Relaxed structures: GaSb/In0.5625Al0.0625Ga0.375As on In0.5625Al0.0625Ga0.375As(001)

Each layer is strained to the substrate's lattice, and an alloy is one quasirandom cell.

Bulk GaSb, strained in its (001) plane (GaSb), relaxed in r2SCAN+rVV10:
{"group": "I-4m2", "cell": {"a": 4.17, "c": 6.294}, "sites": [["Ga", "2d", 0, 0.5, 0.75], ["Sb", "2b", 0, 0, 0.5]]}

Bulk In0.5625Al0.0625Ga0.375As, strained in its (001) plane (1 Al, 16 As, 6 Ga and 9 In atoms), relaxed in r2SCAN+rVV10:
32
Lattice="8.3396 0 0 0 8.3396 0 0 0 11.787" pbc="T T T"
In 4.206 0.039 0.687
In 8.298 0.045 0.691
Al 4.208 4.135 0.674
In 8.304 4.136 0.686
As 2.187 4.169 2.061
As 6.155 4.062 2.182
As 2.082 8.336 2.212
As 6.252 0.11 2.332
In 2.099 2.14 3.704
Ga 6.237 2.144 3.714
In 2.1 6.195 3.71
In 6.238 6.202 3.715
As 4.273 2.182 5.183
As 8.234 2.193 5.157
As 0 6.148 5.272
As 4.168 6.154 5.299
In 4.205 0.034 6.682
In 8.299 0.035 6.681
Ga 4.204 4.131 6.681
Ga 8.304 4.133 6.673
As 2.085 4.063 7.998
As 6.254 4.164 8.108
As 2.093 0.103 8.186
As 6.241 8.333 8.295
Ga 2.103 2.136 9.533
Ga 6.24 2.128 9.55
In 2.108 6.202 9.552
Ga 6.24 6.203 9.563
As 0.004 2.103 10.854
As 4.17 2.193 10.938
As 8.236 6.25 10.967
As 4.282 6.151 11.052

A superlattice of the two layers (2 Al, 24 As, 31 Ga, 15 In and 24 Sb atoms), relaxed in r2SCAN:
96
Lattice="8.3396 0 0 0 8.3396 0 0 0 36.5732" pbc="T T T"
Ga 4.188 0.017 0.839
Ga 8.322 0.016 0.79
Ga 4.188 4.153 0.843
Ga 8.32 4.153 0.822
Sb 2.073 0.022 2.365
Sb 6.268 0.001 2.404
Sb 2.079 4.15 2.378
Sb 6.26 4.17 2.417
Ga 2.081 6.258 3.92
Ga 2.081 2.083 3.959
Ga 6.259 2.082 3.967
Ga 6.258 6.259 3.965
Sb 0.002 2.084 5.529
Sb 4.167 2.083 5.523
Sb 0.011 6.256 5.515
Sb 4.159 6.258 5.51
Ga 0.003 4.173 7.084
Ga 4.167 4.173 7.084
Ga 0.003 8.337 7.087
Ga 4.167 8.337 7.086
Sb 6.257 4.172 8.65
Sb 6.256 8.339 8.65
Sb 2.084 0.001 8.654
Sb 2.082 4.17 8.654
Ga 2.08 2.085 10.22
Ga 6.259 2.085 10.22
Ga 2.08 6.256 10.218
Ga 6.26 6.256 10.218
Sb 0.003 2.079 11.797
Sb 4.167 2.088 11.776
Sb 0.001 6.262 11.791
Sb 4.169 6.252 11.769
Ga 4.166 4.175 13.339
Ga 4.166 8.336 13.327
Ga 0.004 4.175 13.352
Ga 0.004 8.336 13.379
Sb 2.092 4.184 14.917
Sb 6.249 4.172 14.9
Sb 2.111 8.326 14.928
Sb 6.229 8.337 14.911
Ga 2.115 2.089 16.468
Ga 6.229 2.089 16.464
Ga 6.229 6.25 16.475
Ga 2.115 6.251 16.521
Sb 0 2.065 17.965
Sb 8.319 6.28 18.009
Sb 4.174 2.157 18.063
Sb 4.197 6.182 18.108
In 8.315 4.151 19.741
In 4.193 0.021 19.81
In 8.31 0.025 19.816
Al 4.193 4.146 19.772
As 6.166 4.08 21.245
As 2.176 4.167 21.153
As 2.082 8.333 21.338
As 6.251 0.098 21.428
In 2.096 2.145 22.804
Ga 6.239 2.151 22.785
In 2.098 6.185 22.811
In 6.241 6.198 22.811
As 8.228 2.196 24.238
As 4.279 2.188 24.259
As 8.338 6.145 24.363
As 4.17 6.15 24.386
In 4.207 0.037 25.755
In 8.297 0.037 25.759
Ga 4.206 4.129 25.76
Ga 8.301 4.131 25.753
As 2.085 4.063 27.064
As 6.254 4.164 27.175
As 2.094 0.103 27.258
As 6.24 8.334 27.369
Ga 2.102 2.142 28.596
Ga 6.241 2.134 28.611
In 2.107 6.197 28.619
Ga 6.241 6.196 28.627
As 0.002 2.12 29.908
As 4.171 2.206 29.989
As 8.234 6.234 30.028
As 4.285 6.138 30.11
In 4.209 0.043 31.49
In 8.292 0.049 31.498
Al 4.21 4.13 31.53
In 8.3 4.132 31.556
As 2.193 4.165 32.921
As 2.083 8.338 32.987
As 6.248 0.119 33.123
As 6.147 4.049 33.057
In 2.105 2.101 34.518
In 2.108 6.234 34.514
In 6.232 6.239 34.516
Ga 6.231 2.101 34.566
As 4.253 2.085 36.036
As 8.254 2.103 35.989
As -0.001 6.238 36.061
As 4.171 6.255 36.11
